Relaxed structures from a DFT study of PH3 adsorbed on fluorinated β-Ga2O3(010), with 2.9 terminal F and 8.7 bridging F per nm²

They can include metastable forms and reference structures, such as a clean host or a free molecule. Learned potentials proposed many of the starting structures, and made any amorphous part.

A slab (F32Ga48H3O56P), relaxed in r2SCAN+rVV10 with the first 48 atoms held:
140
Lattice="11.595 0 0 -2.9132 11.8541 0 0 0 27" pbc="T T F"
F 0.421 1.846 5.002
F 6.207 1.847 5.006
F 2.45 10.017 5.001
F 8.243 10.016 5
F 1.438 5.93 5.186
F 7.235 5.929 5.186
F 4.337 5.929 5.371
F 10.134 5.93 5.371
Ga 0.072 5.023 6.224
Ga 5.868 5.022 6.224
Ga 2.802 6.839 6.224
Ga 8.6 6.838 6.224
F 1.545 0.019 6.572
F 7.342 0.02 6.572
Ga 1.179 1.976 6.566
Ga 6.975 1.976 6.567
O 1.456 3.825 6.609
F 4.438 3.794 6.647
O 7.253 3.825 6.608
F 10.237 3.793 6.646
O 1.418 8.035 6.608
O 7.216 8.034 6.609
F -1.565 8.067 6.646
F 4.232 8.066 6.645
Ga 1.692 9.885 6.566
Ga 7.489 9.884 6.566
F 1.327 11.842 6.574
F 7.125 11.844 6.573
O 0.003 5.939 7.832
O 2.871 5.923 7.832
O 5.801 5.938 7.832
O 8.669 5.922 7.832
O 2.711 2.022 7.922
O 8.508 2.022 7.923
Ga 2.882 4.02 7.894
Ga 8.68 4.019 7.893
Ga -0.009 7.841 7.893
Ga 5.79 7.84 7.894
O 0.161 9.838 7.921
O 5.959 9.839 7.92
Ga 4.268 1.071 8.055
Ga 10.066 1.071 8.054
O 0.104 1.823 8.086
O 5.9 1.823 8.087
O 2.77 10.037 8.085
O 8.567 10.038 8.085
Ga -1.396 10.79 8.053
Ga 4.402 10.79 8.053
Ga -0.034 4.845 9.317
Ga 5.761 4.849 9.319
Ga 2.917 7.013 9.321
Ga 8.706 7.015 9.32
O 4.158 3.967 9.373
O 9.955 3.968 9.372
O -1.282 7.892 9.377
O 4.517 7.902 9.374
O 1.533 3.838 9.472
O 7.337 3.851 9.465
O 1.337 8.004 9.464
O 7.142 8.028 9.474
O 4.268 0.051 9.581
O 10.06 0.081 9.614
Ga 1.335 1.847 9.568
Ga 7.145 1.859 9.554
Ga 1.532 9.995 9.555
Ga 7.332 10.022 9.573
O -1.384 11.791 9.592
O 4.404 11.804 9.58
O 5.86 5.894 10.843
Ga 2.982 4.064 10.89
Ga 8.778 4.081 10.883
O 0.062 5.857 10.863
O 2.814 5.979 10.853
O 8.616 5.998 10.866
Ga -0.102 7.771 10.889
Ga 5.697 7.81 10.893
O 2.793 2.076 10.979
O 8.586 2.083 10.995
O 0.091 9.765 10.985
O 5.89 9.794 10.993
Ga 4.36 1.074 11.117
O 0.179 1.928 11.099
O 5.955 1.976 11.06
O 2.716 9.877 11.065
O 8.484 9.956 11.105
Ga -1.475 10.779 11.146
Ga 4.31 10.778 11.116
Ga 10.157 1.071 11.194
O 4.223 4.124 12.369
O 10.02 4.091 12.366
Ga 0.064 4.833 12.387
Ga 5.842 4.897 12.378
Ga 2.829 6.979 12.389
Ga 8.616 7.022 12.392
O -1.336 7.743 12.372
O 4.458 7.735 12.371
Ga 7.211 1.926 12.53
O 1.625 3.897 12.525
O 7.402 3.956 12.482
O 1.268 7.92 12.509
O 7.061 7.96 12.532
Ga 1.446 9.932 12.54
O 7.252 0.017 12.596
Ga 1.458 1.873 12.577
Ga 7.252 9.996 12.619
O 1.448 11.838 12.601
O -1.392 11.829 12.652
O 10.118 0.065 12.77
F -0.048 2.101 13.811
O 2.892 2.094 13.839
F 5.684 2.181 13.795
Ga 8.891 4.004 13.845
F 2.984 9.685 13.799
F 8.796 9.723 13.782
O 5.797 9.755 13.841
O 8.539 2.176 13.866
Ga 3.139 3.944 13.878
F 0.094 5.908 13.877
F 2.789 5.914 13.88
F 5.897 5.939 13.885
F 8.591 5.934 13.89
Ga -0.237 7.865 13.876
Ga 5.544 7.909 13.88
O 0.078 9.702 13.862
Ga 4.304 0.916 14.204
Ga 4.381 10.929 14.193
Ga -1.247 10.904 14.272
Ga 9.929 1.058 14.356
F 5.816 0.011 15.05
F 0.22 11.821 15.29
F 5.576 11.831 15.309
F 9.724 4.064 15.408
F -2.418 11.659 15.387
F 3.79 4.092 15.493
F -0.975 7.732 15.455
F 4.84 7.76 15.472
P 10.483 1.606 16.582
H 0.044 2.377 16.741
H 9.49 2.326 17.256
H 10.697 0.496 17.408

A slab (F32Ga48H3O56P), relaxed in r2SCAN+rVV10 with the first 48 atoms held:
140
Lattice="11.595 0 0 -2.9132 11.8541 0 0 0 27" pbc="T T F"
F 0.421 1.846 5.002
F 6.207 1.847 5.006
F 2.45 10.017 5.001
F 8.243 10.016 5
F 1.438 5.93 5.186
F 7.235 5.929 5.186
F 4.337 5.929 5.371
F 10.134 5.93 5.371
Ga 0.072 5.023 6.224
Ga 5.868 5.022 6.224
Ga 2.802 6.839 6.224
Ga 8.6 6.838 6.224
F 1.545 0.019 6.572
F 7.342 0.02 6.572
Ga 1.179 1.976 6.566
Ga 6.975 1.976 6.567
O 1.456 3.825 6.609
F 4.438 3.794 6.647
O 7.253 3.825 6.608
F 10.237 3.793 6.646
O 1.418 8.035 6.608
O 7.216 8.034 6.609
F -1.565 8.067 6.646
F 4.232 8.066 6.645
Ga 1.692 9.885 6.566
Ga 7.489 9.884 6.566
F 1.327 11.842 6.574
F 7.125 11.844 6.573
O 0.003 5.939 7.832
O 2.871 5.923 7.832
O 5.801 5.938 7.832
O 8.669 5.922 7.832
O 2.711 2.022 7.922
O 8.508 2.022 7.923
Ga 2.882 4.02 7.894
Ga 8.68 4.019 7.893
Ga -0.009 7.841 7.893
Ga 5.79 7.84 7.894
O 0.161 9.838 7.921
O 5.959 9.839 7.92
Ga 4.268 1.071 8.055
Ga 10.066 1.071 8.054
O 0.104 1.823 8.086
O 5.9 1.823 8.087
O 2.77 10.037 8.085
O 8.567 10.038 8.085
Ga -1.396 10.79 8.053
Ga 4.402 10.79 8.053
Ga 5.761 4.849 9.32
Ga -0.034 4.851 9.322
Ga 2.906 7.019 9.312
Ga 8.713 7.001 9.341
O 4.162 3.962 9.374
O 9.951 3.977 9.377
O -1.277 7.882 9.39
O 4.516 7.892 9.373
O 1.54 3.847 9.47
O 7.335 3.852 9.473
O 1.335 8.013 9.467
O 7.135 8.008 9.47
O 4.262 0.057 9.586
O 10.061 0.061 9.588
Ga 1.341 1.859 9.559
Ga 7.136 1.858 9.563
Ga 1.529 9.996 9.561
Ga 7.331 10.002 9.557
O -1.394 11.802 9.586
O 4.406 11.799 9.588
O 2.822 5.983 10.845
Ga 2.991 4.074 10.89
Ga 8.773 4.089 10.894
O 0.073 5.862 10.866
O 5.862 5.866 10.865
O 8.611 6.005 10.901
Ga -0.111 7.779 10.931
Ga 5.697 7.778 10.883
O 2.79 2.085 10.986
O 8.578 2.086 10.982
O 0.076 9.784 10.98
O 5.881 9.773 10.983
Ga 4.357 1.072 11.129
Ga 10.153 1.092 11.124
O 0.167 1.965 11.075
O 5.958 1.959 11.081
O 2.701 9.899 11.08
O 8.499 9.893 11.073
Ga -1.495 10.778 11.125
Ga 4.304 10.774 11.126
O 4.213 4.124 12.391
O 10.012 4.084 12.361
Ga 0.041 4.854 12.393
Ga 5.854 4.865 12.402
Ga 2.818 7.023 12.354
O -1.291 7.724 12.434
O 4.462 7.747 12.361
O 1.605 3.906 12.533
O 7.395 3.895 12.533
Ga 8.66 7.021 12.455
O 7.071 7.945 12.549
O 1.266 7.957 12.485
Ga 7.213 9.952 12.547
O 1.453 0.015 12.616
O 7.244 0.01 12.619
O 10.108 0.001 12.613
Ga 1.442 1.911 12.554
Ga 7.236 1.913 12.557
Ga 1.398 9.93 12.551
O 1.409 11.835 12.619
F -0.117 2.138 13.807
O 2.875 2.104 13.841
F 5.673 2.13 13.828
F 2.756 5.95 13.846
F 2.973 9.705 13.829
O 5.787 9.752 13.842
F 8.738 9.764 13.778
O 8.657 2.101 13.855
Ga 8.944 3.946 13.885
Ga 3.098 3.96 13.877
F 0.014 5.86 13.913
F 5.854 5.937 13.896
F 8.525 5.864 13.881
Ga 5.547 7.902 13.869
O -0.016 9.759 13.856
Ga -0.229 7.888 14.045
Ga 4.242 0.894 14.22
Ga 10.048 0.908 14.223
Ga -1.407 10.94 14.215
Ga 4.404 10.947 14.219
F 11.579 0.011 15.089
F 2.865 11.839 15.091
F -1.575 7.849 15.227
F 2.879 0.004 15.276
F 5.765 11.85 15.269
F 9.7 4.069 15.459
F 3.6 4.178 15.536
F 4.784 7.774 15.451
P 1.337 7.617 15.937
H 2.741 7.709 15.879
H 1.155 6.395 16.606
H 1.024 8.533 16.956
